Relaxed surfaces of La7C54 (P-31m)

Miller indices refer to the conventional cell with roughly a = 7.5 Å, c = 14.2 Å. A slab's termination, or an adsorbate's site, needn't be the most stable one. Unless it was free, the lattice is the bulk crystal's, which may come from another functional.

A (20-21) slab (216 C and 28 La atoms), relaxed in r2SCAN+rVV10 with the first 102 atoms held:
244
Lattice="7.4516 0 0 3.7258 29.1248 0 0 0 28.2598" pbc="T T F"
C 2.475 14.824 11.841
C 4.977 14.823 11.842
C 7.45 14.752 11.829
C 1.243 5.176 11.86
C 3.726 5.176 11.861
C 6.209 5.176 11.86
C 3.728 24.731 11.885
C 6.21 24.725 11.893
C 8.691 24.726 11.89
La 2.48 2.646 12.028
La 3.726 12.418 12.035
La 4.971 22.189 12.043
C 1.242 0.11 12.178
C 3.723 0.104 12.186
C 6.212 0.109 12.181
C 2.475 10.012 12.229
C 4.977 10.011 12.23
C 7.454 10.083 12.242
C 3.726 19.659 12.209
C 6.209 19.659 12.211
C 8.694 19.659 12.211
C 3.726 9.852 12.934
C 6.214 9.928 12.946
C 8.686 9.929 12.942
C 4.969 19.5 12.909
C 7.452 19.5 12.911
C 9.935 19.5 12.909
C 3.723 29.073 12.871
C 6.212 29.076 12.878
C 8.693 29.075 12.882
La 4.971 7.385 13.104
La 6.217 16.972 13.07
C 7.45 14.433 13.23
C 4.977 14.504 13.25
C 1.243 4.858 13.26
C 3.726 4.859 13.258
C 6.209 4.858 13.26
C 2.475 14.503 13.25
C 3.726 24.339 13.263
C 6.214 24.413 13.284
C 8.686 24.412 13.289
C 6.217 14.27 13.928
C 8.689 14.269 13.933
C 2.483 4.7 13.958
C 4.969 4.7 13.958
C 7.452 4.699 13.959
C 3.725 14.343 13.954
C 4.977 24.179 13.967
C 7.454 24.249 13.987
C 9.926 24.179 13.967
La 6.206 2.173 14.113
La 8.686 21.711 14.147
C 1.24 9.607 14.339
C 3.728 9.61 14.346
C 6.21 9.608 14.336
C 2.483 19.182 14.308
C 4.969 19.182 14.308
C 7.452 19.183 14.307
C 3.725 28.831 14.283
C 6.217 28.754 14.275
C 8.689 28.755 14.271
C 2.484 9.448 15.04
C 4.965 9.449 15.036
C 7.454 9.454 15.031
C 3.726 19.023 15.008
C 6.209 19.024 15.007
C 8.694 19.024 15.007
C 7.45 28.599 14.975
C 4.977 28.671 14.988
C 9.927 28.671 14.987
La 1.246 6.911 15.19
La 2.48 16.494 15.174
La 3.726 26.265 15.182
C 3.723 13.951 15.332
C 6.212 13.957 15.327
C 8.693 13.958 15.324
C 2.483 4.382 15.357
C 4.968 4.382 15.357
C 7.452 4.382 15.356
C 4.977 23.859 15.376
C 7.454 23.931 15.388
C 9.926 23.859 15.375
C 2.486 13.798 16.025
C 4.968 13.798 16.028
C 7.449 13.796 16.018
C 1.243 4.223 16.055
C 3.726 4.223 16.057
C 6.209 4.223 16.055
C 3.726 23.699 16.08
C 6.214 23.775 16.093
C 8.686 23.776 16.088
La 2.491 1.695 16.217
La 4.971 21.233 16.251
C 2.489 9.136 16.431
C 4.96 9.135 16.435
C 7.452 9.062 16.409
C 3.726 18.706 16.405
C 6.209 18.706 16.406
C 8.695 18.706 16.406
C 7.45 28.281 16.377
C 4.977 28.351 16.396
C 9.927 28.351 16.397
La 2.206 3.601 7.231
La 4.856 7.266 7.405
La 5.607 3.602 7.609
La 10.029 23.729 7.572
C 6.225 1.415 8.118
C 2.496 9.237 8.149
C 7.448 9.348 8.088
C 4.968 9.435 8.105
C 1.232 1.593 8.152
C 3.752 1.706 8.179
C 6.221 21.366 8.204
C 3.729 21.684 8.417
C 8.712 21.698 8.408
La 6.218 18.318 8.624
La 7.46 27.624 8.56
C 3.724 9.678 8.74
C 6.224 9.714 8.723
C 1.256 9.793 8.65
C 4.982 1.239 8.797
C 7.461 1.203 8.782
C 2.483 1.347 8.811
C 3.736 5.316 8.943
C 4.977 21.152 8.893
C 7.459 21.193 8.915
C 1.222 5.033 8.96
C 6.22 5.569 8.996
C 9.937 21.299 9.029
C 3.714 25.418 9.083
C 8.69 25.538 9.141
C 2.483 15.984 9.204
C 6.218 25.649 9.176
La 0.955 7.467 9.448
C 4.932 16.391 9.467
C 7.5 16.384 9.482
C 7.426 5.134 9.695
C 2.482 5.158 9.677
C 4.955 5.442 9.712
C 8.688 15.643 9.837
C 3.736 15.664 9.829
C 4.96 25.323 9.788
C 7.444 25.296 9.832
C 9.944 25.321 9.827
C 6.217 15.964 10.042
C 2.485 0.687 10.111
C 4.977 0.71 10.142
C 7.456 0.704 10.132
C 3.729 10.135 10.109
C 6.222 10.117 10.108
C 8.696 10.214 10.07
C 4.967 20.377 10.145
C 7.458 20.521 10.218
C 9.932 20.555 10.267
La 2.472 17.777 10.686
C 1.238 0.452 10.795
C 3.733 0.458 10.803
C 6.219 0.494 10.808
C 4.978 10.134 10.803
C 2.478 10.179 10.807
C 7.464 10.195 10.805
C 6.22 20.104 10.819
C 3.724 20.164 10.857
C 8.692 20.27 10.905
C 2.483 5.23 11.127
C 7.448 5.169 11.133
C 4.965 5.269 11.149
C 8.681 14.993 11.147
C 3.73 15.047 11.152
C 6.222 15.059 11.171
C 4.966 24.908 11.183
C 7.453 24.88 11.213
C 9.935 24.909 11.209
C 1.247 8.892 17.091
C 6.208 8.898 17.097
C 3.726 8.951 17.136
C 2.483 18.516 17.082
C 4.965 18.497 17.103
C 7.454 18.524 17.116
C 6.221 28.297 17.117
C 8.685 28.326 17.087
C 3.725 28.399 17.12
La 6.28 16.015 17.214
La 4.934 6.367 17.33
C 6.211 3.828 17.434
C 3.728 3.862 17.447
C 2.483 13.294 17.376
C 4.962 13.355 17.384
C 7.454 13.352 17.379
C 8.689 23.146 17.378
C 3.713 23.243 17.446
C 1.237 3.927 17.477
C 6.207 23.286 17.451
C 3.718 13.041 18.041
C 6.21 13.095 18.024
C 8.694 13.052 18.047
C 7.446 22.834 17.998
C 9.932 22.769 17.983
C 4.973 3.636 18.104
C 4.953 22.953 18.111
C 2.487 3.709 18.167
C 7.442 3.681 18.154
C 1.253 8.245 18.383
C 2.484 18.014 18.425
C 3.721 8.436 18.492
C 6.218 8.41 18.452
C 4.964 18.053 18.482
C 7.452 18.059 18.488
C 8.692 28.578 18.512
C 3.723 28.606 18.574
C 6.216 28.61 18.556
C 2.505 7.869 19.006
C 7.449 7.953 19.051
C 8.703 17.613 19.076
C 9.925 21.884 19.131
C 7.443 21.958 19.143
C 4.976 8.216 19.183
La 2.633 15.451 19.17
C 3.702 17.835 19.18
C 6.21 17.833 19.185
C 4.954 21.94 19.175
C 4.97 28.8 19.232
C 7.471 28.821 19.218
C 9.916 28.793 19.227
C 6.209 12.346 19.262
C 8.695 12.365 19.343
C 3.713 12.393 19.355
C 4.97 3.19 19.471
C 7.445 3.248 19.546
C 2.488 3.252 19.559
C 3.712 21.36 19.656
C 6.218 21.474 19.663
C 8.665 21.481 19.663
La 1.252 5.824 19.804
C 7.432 11.897 19.852
C 4.975 11.96 19.88
C 2.478 12.071 20.016
C 3.744 2.922 20.163
C 6.194 2.92 20.159
C 1.24 3.227 20.272
La 9.428 19.466 20.564
La 6.087 9.928 20.7
La 5.327 19.539 20.695
La 4.976 0.935 21.088

A (10-10) slab (108 C and 14 La atoms), relaxed in r2SCAN+rVV10 with the first 41 atoms held:
122
Lattice="7.4516 0 0 0 14.2004 0 0 0 27.8307" pbc="T T F"
La 2.48 4.67 12.116
La 4.971 9.53 12.116
C 1.237 2.226 12.833
C 6.217 2.226 12.838
C 3.725 2.303 12.829
C 1.243 7.1 12.84
C 3.726 7.1 12.838
C 6.209 7.1 12.84
C 3.726 11.897 12.829
C 1.234 11.974 12.838
C 6.214 11.974 12.833
C 7.45 2.23 13.555
C 2.475 2.303 13.551
C 4.977 2.303 13.551
C 0 7.1 13.557
C 2.483 7.1 13.556
C 4.969 7.1 13.556
C 2.475 11.897 13.551
C 4.977 11.897 13.551
C 0.002 11.97 13.555
La 3.726 0 14.273
La 6.217 4.67 14.273
La 1.235 9.53 14.273
C 7.45 2.23 14.992
C 2.475 2.303 14.996
C 4.977 2.303 14.995
C 0 7.1 14.989
C 2.483 7.1 14.991
C 4.969 7.1 14.991
C 2.475 11.897 14.995
C 4.977 11.897 14.996
C 0.002 11.97 14.992
C 1.237 2.226 15.713
C 6.217 2.226 15.709
C 3.725 2.303 15.718
C 1.243 7.1 15.707
C 3.726 7.1 15.708
C 6.209 7.1 15.707
C 3.726 11.897 15.718
C 1.234 11.974 15.709
C 6.214 11.974 15.713
La 4.863 9.177 7.673
La 1.996 4.619 7.896
La 5.48 4.653 7.996
La 0.347 14.135 8.132
C 1.268 2.261 8.519
C 6.222 2.279 8.525
C 3.753 6.734 8.506
C 1.256 6.92 8.483
C 6.205 7.028 8.506
C 1.236 11.752 8.492
C 3.743 2.708 8.559
C 3.69 11.14 8.648
C 6.225 11.159 8.642
C 2.51 2.362 9.25
C 0.005 6.903 9.215
C 2.489 6.937 9.219
C 2.48 11.661 9.242
C 0.008 2.363 9.256
C 4.98 2.365 9.255
C 4.975 6.951 9.254
C 4.952 11.37 9.334
C 7.423 11.692 9.261
La 1.062 9.39 9.711
C 0.005 2.311 10.704
C 2.5 2.273 10.685
C 4.979 2.324 10.692
C 2.489 7.047 10.671
C 4.971 7.01 10.698
C 7.45 6.956 10.677
C 2.476 11.85 10.682
C 4.957 11.831 10.699
C 7.438 11.91 10.694
C 1.246 2.232 11.409
C 3.736 2.277 11.399
C 6.219 2.286 11.406
C 6.215 7.034 11.404
C 1.238 7.051 11.397
C 3.729 7.068 11.404
C 1.233 11.935 11.398
C 3.716 11.908 11.398
C 6.204 11.932 11.412
La 2.489 4.742 16.316
La 4.986 9.461 16.274
C 1.241 2.467 17.146
C 3.731 2.477 17.149
C 6.22 2.592 17.096
C 3.726 7.114 17.141
C 6.215 7.068 17.149
C 1.232 11.628 17.103
C 3.721 11.723 17.147
C 6.211 11.74 17.146
C 1.235 7.149 17.151
C 0.005 2.814 17.781
C 4.974 2.802 17.761
C 2.477 7.145 17.847
C 4.974 7.098 17.848
C 2.476 11.422 17.77
C 7.448 11.411 17.79
C 4.962 11.552 17.849
C 2.489 2.651 17.851
C 0 7.117 17.872
C 0.007 3.435 19.106
C 2.491 3.388 19.129
C 4.976 3.414 19.062
C 2.476 10.831 19.08
C 7.444 10.815 19.126
C 4.959 10.856 19.149
C 0 7.133 19.32
C 2.48 7.123 19.285
C 4.971 7.146 19.286
C 1.247 3.754 19.736
C 3.747 3.781 19.703
C 6.204 3.778 19.698
C 1.247 10.48 19.724
C 3.704 10.48 19.732
C 6.204 10.516 19.767
C 3.726 7.139 20.006
C 6.198 7.071 20.01
C 1.254 7.208 20.008
La 5.037 5.28 21.287
La 2.418 8.982 21.309

A (10-12) slab (162 C and 21 La atoms), relaxed in r2SCAN+rVV10 with the first 81 atoms held:
183
Lattice="7.4516 0 0 0 19.1893 0 0 0 30.6785" pbc="T T F"
La 4.96 7.052 12.198
C 7.45 16.016 12.596
C 2.475 16.067 12.648
C 4.977 16.068 12.647
C 0 3.326 12.686
C 2.483 3.325 12.687
C 4.969 3.325 12.687
C 0 9.776 12.721
C 2.489 9.83 12.776
C 4.96 9.827 12.78
C 1.237 15.528 13.127
C 6.217 15.531 13.123
C 1.243 2.843 13.216
C 3.726 2.842 13.217
C 6.209 2.843 13.216
C 3.725 15.582 13.182
C 1.251 9.29 13.255
C 3.728 9.341 13.308
C 6.2 9.29 13.256
La 6.217 18.305 13.705
La 1.246 5.601 13.794
C 1.242 14.572 14.184
C 3.723 14.562 14.189
C 6.212 14.57 14.187
C 1.243 1.878 14.278
C 3.726 1.879 14.277
C 6.209 1.878 14.278
C 1.251 8.318 14.325
C 6.2 8.319 14.324
C 3.728 8.375 14.371
C 2.486 14.089 14.716
C 4.968 14.086 14.719
C 7.449 14.09 14.709
C 0 1.395 14.81
C 2.483 1.396 14.808
C 4.969 1.396 14.808
C 0 7.832 14.859
C 2.489 7.893 14.908
C 4.96 7.896 14.904
La 0 10.509 15.339
La 2.48 16.854 15.302
La 4.971 4.163 15.377
C 2.491 13.121 15.774
C 4.963 13.124 15.771
C 0 13.185 15.819
C 0 0.432 15.869
C 2.483 0.431 15.87
C 4.969 0.431 15.87
C 0.003 6.927 15.97
C 2.484 6.931 15.96
C 4.965 6.928 15.962
C 3.724 12.642 16.308
C 1.251 12.699 16.354
C 6.201 12.699 16.354
C 1.243 19.139 16.4
C 3.726 19.138 16.401
C 6.209 19.139 16.4
C 1.24 6.447 16.491
C 6.21 6.445 16.494
C 3.728 6.455 16.49
La 6.206 15.416 16.884
La 1.235 2.712 16.973
C 1.251 11.727 17.423
C 3.724 11.676 17.371
C 6.201 11.727 17.423
C 3.726 5.435 17.497
C 1.243 18.174 17.462
C 3.726 18.175 17.461
C 6.209 18.174 17.462
C 1.234 5.486 17.555
C 6.214 5.489 17.552
C 2.491 11.191 17.899
C 4.963 11.187 17.902
C 2.475 4.949 18.031
C 4.977 4.95 18.031
C 0 11.241 17.957
C 0 17.691 17.993
C 2.483 17.692 17.992
C 4.969 17.692 17.992
C 0.002 5.001 18.083
La 2.491 13.965 18.481
C 6.209 1.511 8.196
C 0.002 0.907 8.575
C 4.961 0.911 8.578
C 1.196 1.709 8.573
C 3.763 1.709 8.569
La 2.477 3.773 8.593
C 2.481 1.079 8.888
La 5.891 8.586 9.247
C 0.001 18.919 9.429
C 4.967 18.928 9.434
C 2.48 18.967 9.506
C 2.456 6.389 9.589
C 4.95 6.433 9.62
La 3.747 15.068 9.687
C 7.427 6.601 9.819
C 1.233 18.413 9.946
C 6.212 18.411 9.917
C 4.966 13.045 9.966
C 2.481 13.086 10.008
C 7.445 13.14 9.99
C 3.73 18.426 9.953
C 1.22 5.903 10.141
C 3.703 5.86 10.077
C 6.191 5.905 10.121
C 6.222 12.477 10.332
La 6.223 2.292 10.409
C 3.724 12.448 10.369
C 1.228 12.523 10.377
La 1.647 8.468 10.631
C 1.235 17.432 10.985
C 6.215 17.434 10.979
C 3.727 17.489 11.036
C 1.224 4.802 11.094
C 3.718 4.787 11.065
C 6.2 4.877 11.148
C 3.724 11.304 11.249
C 6.208 11.286 11.183
C 1.239 11.354 11.253
C 7.448 16.957 11.517
C 2.473 4.27 11.586
C 2.476 16.996 11.551
C 4.977 16.996 11.555
C 4.955 4.343 11.651
C 7.446 4.363 11.677
C 0.002 10.784 11.688
C 4.971 10.77 11.692
C 2.482 10.851 11.776
La 2.474 0.561 12.126
La 4.98 1.284 18.555
C 2.486 10.054 18.757
C 4.968 10.07 18.778
C 7.447 10.112 18.843
C 7.45 16.684 19.028
C 2.475 4.037 19.137
C 4.977 4.036 19.137
C 3.727 9.442 19.105
C 2.481 16.704 19.055
C 4.966 16.733 19.079
C 0.006 4.073 19.173
C 6.215 9.517 19.239
C 1.245 9.54 19.281
C 1.236 16.186 19.565
C 3.722 16.235 19.604
C 6.21 16.209 19.576
C 3.726 3.546 19.656
C 1.239 3.609 19.718
C 6.219 3.605 19.709
C 3.726 8.4 20.09
C 1.232 8.436 20.221
C 6.225 8.418 20.193
La 1.227 18.867 20.178
C 6.214 15.049 20.44
C 1.225 15.125 20.548
C 3.722 15.156 20.571
C 3.724 2.614 20.742
C 6.222 2.628 20.749
C 2.488 7.912 20.666
C 4.962 7.973 20.707
C 1.243 2.638 20.79
C 7.442 8.014 20.82
C 4.972 14.52 20.899
C 7.449 14.457 20.851
La 3.774 5.926 21.034
C 2.466 14.6 21.024
C 4.974 2.073 21.186
C 0.004 2.127 21.274
C 2.488 2.117 21.271
La 3.202 10.665 21.402
C 7.442 13.158 21.525
C 2.483 13.31 21.695
C 4.968 13.313 21.695
C 4.974 0.779 21.806
La 7.234 10.372 21.819
C 1.278 12.504 21.797
C 6.179 12.58 21.895
La 4.986 17.318 22.04
C 3.696 0.141 22.117
C 6.257 0.145 22.115
C 0.005 0.937 22.111
C 2.492 0.93 22.106
C 3.736 12.788 22.149
C 1.247 0.316 22.465

A (10-12) slab (162 C and 21 La atoms), relaxed in r2SCAN+rVV10 with the first 63 atoms held:
183
Lattice="7.4516 0 0 0 19.1893 0 0 0 29.8771" pbc="T T F"
La 2.491 13.965 12.506
La 4.971 1.261 12.596
C 2.486 10.229 12.988
C 4.968 10.232 12.986
C 7.449 10.222 12.99
C 2.475 3.978 13.125
C 4.977 3.978 13.126
C 0 16.728 13.078
C 2.483 16.727 13.079
C 4.968 16.727 13.079
C 0.002 4.034 13.172
C 1.242 9.746 13.52
C 3.723 9.749 13.51
C 6.212 9.748 13.517
C 1.243 16.245 13.609
C 3.726 16.244 13.611
C 6.209 16.245 13.609
C 3.726 3.492 13.66
C 1.234 3.555 13.705
C 6.214 3.552 13.709
La 3.726 6.168 14.14
La 6.206 12.514 14.103
La 1.246 19.012 14.178
C 1.237 8.784 14.572
C 3.725 8.844 14.62
C 6.217 8.781 14.575
C 1.243 15.28 14.671
C 3.726 15.281 14.67
C 6.209 15.28 14.671
C 1.24 2.588 14.763
C 3.728 2.587 14.771
C 6.21 2.59 14.761
C 7.45 8.302 15.109
C 2.475 8.359 15.155
C 4.977 8.358 15.155
C 0 14.798 15.202
C 2.483 14.799 15.201
C 4.968 14.799 15.201
C 0.003 2.114 15.291
C 2.484 2.105 15.295
C 4.965 2.107 15.292
La 2.48 11.075 15.685
La 4.96 17.561 15.775
C 7.45 7.335 16.172
C 2.475 7.386 16.224
C 4.977 7.387 16.224
C 0 1.095 16.298
C 0 13.834 16.262
C 2.483 13.833 16.263
C 4.969 13.833 16.263
C 2.489 1.149 16.353
C 4.96 1.146 16.356
C 1.237 6.847 16.703
C 6.217 6.85 16.7
C 1.251 0.609 16.832
C 6.2 0.609 16.832
C 3.725 6.901 16.758
C 1.243 13.352 16.793
C 3.726 13.351 16.794
C 6.209 13.352 16.793
C 3.728 0.66 16.884
La 6.217 9.624 17.282
La 1.246 16.11 17.371
La 7.446 10.893 8.38
C 6.216 14.903 8.583
C 1.255 2.325 8.738
C 6.257 2.327 8.86
C 4.975 14.273 8.947
C 1.23 15.047 8.882
C 3.768 15.036 8.893
La 2.511 17.066 8.889
C 0.025 1.618 9.021
C 3.756 2.506 9.006
C 3.728 9.064 9.046
C 0.01 14.296 8.951
La 2.143 4.586 9.091
C 1.243 8.984 9.066
C 6.213 8.993 9.077
C 2.509 1.761 9.162
C 4.994 1.774 9.248
C 2.495 14.407 9.216
La 5.459 4.485 9.408
C 2.502 8.437 9.449
C 0.004 8.379 9.462
C 4.958 8.447 9.463
C 0.012 0.413 9.831
C 0.006 13.144 9.846
C 4.968 13.089 9.796
C 2.495 13.127 9.875
C 2.504 0.537 9.954
C 4.978 0.511 9.961
C 0.003 7.208 10.311
C 2.491 7.25 10.297
C 4.967 7.272 10.322
C 3.735 12.583 10.318
C 6.207 12.602 10.315
C 1.248 12.609 10.35
C 1.251 19.11 10.359
C 6.225 19.143 10.39
C 3.741 19.183 10.451
C 1.253 6.68 10.75
C 3.731 6.674 10.711
C 6.209 6.723 10.806
La 6.212 15.46 10.928
La 0.991 2.368 11.372
C 1.247 11.612 11.371
C 3.729 11.607 11.357
C 6.209 11.615 11.365
C 1.251 18.127 11.422
C 3.733 18.135 11.437
C 3.728 5.464 11.522
C 6.216 18.172 11.462
C 1.241 5.557 11.647
C 6.21 5.628 11.729
C 0 11.149 11.915
C 2.49 11.147 11.896
C 4.97 11.141 11.895
C 2.475 4.935 12.032
C 2.486 17.626 11.953
C 0.007 17.68 11.994
C 4.975 17.689 11.997
C 4.978 4.983 12.084
C 7.449 5.042 12.141
C 3.728 5.844 17.732
C 6.206 5.809 17.691
C 1.237 5.867 17.746
C 1.241 12.445 17.915
C 3.721 12.397 17.878
C 6.205 12.388 17.876
C 1.243 18.898 17.932
C 6.2 18.906 17.943
C 3.732 18.923 17.966
C 4.968 5.247 18.129
C 2.481 5.326 18.216
C 7.44 5.32 18.212
C 2.478 11.945 18.447
C 4.962 11.901 18.407
C 7.446 11.941 18.434
La 2.712 8.504 18.537
C 7.446 18.445 18.477
C 2.487 18.457 18.493
C 4.967 18.463 18.51
C 4.959 4.14 19.048
La 4.961 14.618 18.96
C 2.478 4.199 19.102
C 7.436 4.195 19.107
C 7.44 10.894 19.424
C 6.195 3.595 19.513
C 1.236 3.654 19.53
C 4.956 10.927 19.48
C 2.478 10.966 19.517
C 2.494 17.475 19.528
C 7.437 17.471 19.52
C 3.723 3.646 19.565
C 4.966 17.513 19.598
C 1.226 10.355 19.927
C 6.203 10.368 19.907
C 3.719 10.468 20.041
C 1.239 16.916 19.968
C 3.728 16.997 20.084
C 6.202 16.995 20.08
C 6.184 2.435 20.397
C 1.233 2.503 20.395
C 3.731 2.456 20.416
La 5.754 6.373 20.464
C 6.187 9.091 20.598
C 1.238 15.645 20.644
C 1.221 9.135 20.725
C 4.958 1.817 20.809
C 2.479 1.906 20.8
C 7.445 1.902 20.797
La 1.639 6.292 20.818
C 7.435 8.365 20.841
C 3.705 9.265 20.858
C 3.723 15.813 20.93
C 6.205 15.814 20.928
C 4.921 8.535 20.985
La 1.229 13.011 20.982
C 2.516 15.025 20.967
C 7.409 15.027 20.966
C 2.471 8.575 21.163
C 4.964 15.195 21.286
La 1.237 19.18 21.461
